Relaxed structures: Zn0.3125Cd0.6875Se0.6875Te0.3125/Hg0.5Cd0.5Se on GaSb(001)

Each layer is strained to the substrate's lattice, and an alloy is one quasirandom cell.

Bulk Zn0.3125Cd0.6875Se0.6875Te0.3125, strained in its (001) plane (11 Cd, 11 Se, 5 Te and 5 Zn atoms), relaxed in r2SCAN+rVV10:
32
Lattice="8.6394 0 0 0 8.6394 0 0 0 12.1482" pbc="T T T"
Zn 0.039 0.074 0.812
Cd 0.03 4.235 0.827
Cd 4.283 4.34 0.764
Zn 4.285 8.63 0.761
Se 6.477 0.058 2.041
Se 2.161 8.543 2.147
Se 6.464 4.287 2.236
Se 2.165 4.418 2.342
Zn 2.092 6.53 3.61
Cd 6.581 6.539 3.611
Cd 2.158 2.106 3.672
Cd 6.476 2.118 3.716
Se 0.138 6.457 5.119
Te 4.22 6.462 5.14
Se 0.008 2.183 5.224
Se 4.305 2.198 5.203
Cd 4.304 0.087 6.736
Cd 0.025 8.607 6.663
Cd 0.103 4.341 6.797
Cd 4.207 4.244 6.874
Te 6.492 8.577 8.42
Te 2.147 0.125 8.454
Se 2.142 4.153 8.541
Te 6.481 4.397 8.5
Cd 2.251 6.407 9.93
Zn 6.364 6.528 10.026
Zn 2.16 2.185 10.068
Cd 6.483 2.127 10.151
Se 0.146 2.056 11.508
Se 4.177 2.061 11.521
Se 4.395 6.592 11.491
Te 8.553 6.567 11.465

A superlattice of the two layers (28 Cd, 12 Hg, 42 Se, 6 Te and 8 Zn atoms), relaxed in r2SCAN:
96
Lattice="8.6394 0 0 0 8.6394 0 0 0 36.7712" pbc="T T T"
Cd 0.022 4.303 0.689
Zn 0.012 8.609 0.742
Cd 4.274 4.352 0.753
Zn 4.291 8.607 0.779
Se 6.491 8.633 2.039
Se 2.127 8.537 2.114
Se 6.492 4.304 2.175
Se 2.119 4.415 2.28
Cd 2.128 2.109 3.634
Cd 6.496 2.117 3.647
Zn 2.066 6.519 3.579
Cd 6.571 6.502 3.637
Se 4.309 2.197 5.141
Se 0.138 6.45 5.128
Te 4.19 6.455 5.125
Se 8.635 2.18 5.213
Cd 4.303 0.102 6.709
Cd 0.028 8.61 6.667
Cd 4.211 4.225 6.85
Cd 0.097 4.332 6.799
Te 6.484 8.583 8.42
Te 2.157 0.135 8.458
Se 2.149 4.156 8.53
Te 6.474 4.401 8.495
Cd 2.25 6.407 9.93
Zn 6.367 6.533 10.031
Zn 2.16 2.2 10.076
Cd 6.484 2.136 10.156
Se 0.148 2.077 11.525
Se 4.177 2.081 11.535
Se 4.396 6.584 11.503
Te 8.557 6.56 11.486
Zn 4.282 8.637 12.909
Zn 0.05 0.083 12.966
Cd 0.036 4.242 13.034
Cd 4.293 4.346 12.964
Se 6.477 0.081 14.183
Se 2.169 8.555 14.325
Se 6.467 4.275 14.455
Se 2.178 4.416 14.562
Zn 2.101 6.547 15.816
Cd 6.584 6.577 15.759
Cd 2.19 2.093 15.899
Cd 6.451 2.084 15.933
Se 0.12 6.511 17.289
Te 4.254 6.535 17.33
Se 0.008 2.156 17.412
Se 4.314 2.146 17.481
Cd 0.03 4.364 18.892
Cd 4.324 4.303 19.013
Hg 0.024 8.616 18.96
Cd 4.315 0.053 19.092
Se 2.141 4.322 20.519
Se 6.529 4.355 20.491
Se 2.144 0.012 20.592
Se 6.514 8.632 20.56
Hg 2.141 2.189 22.129
Hg 6.511 2.194 22.082
Hg 2.166 6.464 22.118
Cd 6.496 6.472 22.098
Se 4.338 2.173 23.656
Se 8.633 2.167 23.701
Se 4.349 6.467 23.658
Se 8.632 6.482 23.67
Hg 4.329 0.001 25.221
Cd 4.324 4.319 25.212
Hg 8.632 4.335 25.254
Hg 8.637 8.633 25.253
Se 2.183 4.338 26.777
Se 6.452 4.32 26.794
Se 2.171 8.629 26.81
Se 6.475 8.635 26.828
Cd 6.476 2.172 28.339
Hg 2.168 2.177 28.35
Cd 2.162 6.468 28.357
Cd 6.473 6.463 28.351
Se 4.34 2.185 29.915
Se 8.624 2.198 29.895
Se 4.32 6.445 29.903
Se 8.634 6.423 29.891
Cd 4.325 8.632 31.391
Hg 8.62 8.633 31.396
Cd 4.326 4.317 31.498
Cd 8.627 4.309 31.511
Se 2.168 8.629 32.919
Se 2.161 4.31 33.04
Se 6.456 8.63 32.959
Se 6.471 4.312 33.074
Hg 2.177 2.096 34.545
Hg 6.449 2.1 34.602
Hg 2.146 6.524 34.553
Cd 6.469 6.522 34.552
Se 0.017 2.013 36.123
Se 4.321 6.602 36.112
Se 8.618 6.588 36.099
Se 4.286 2.039 36.188
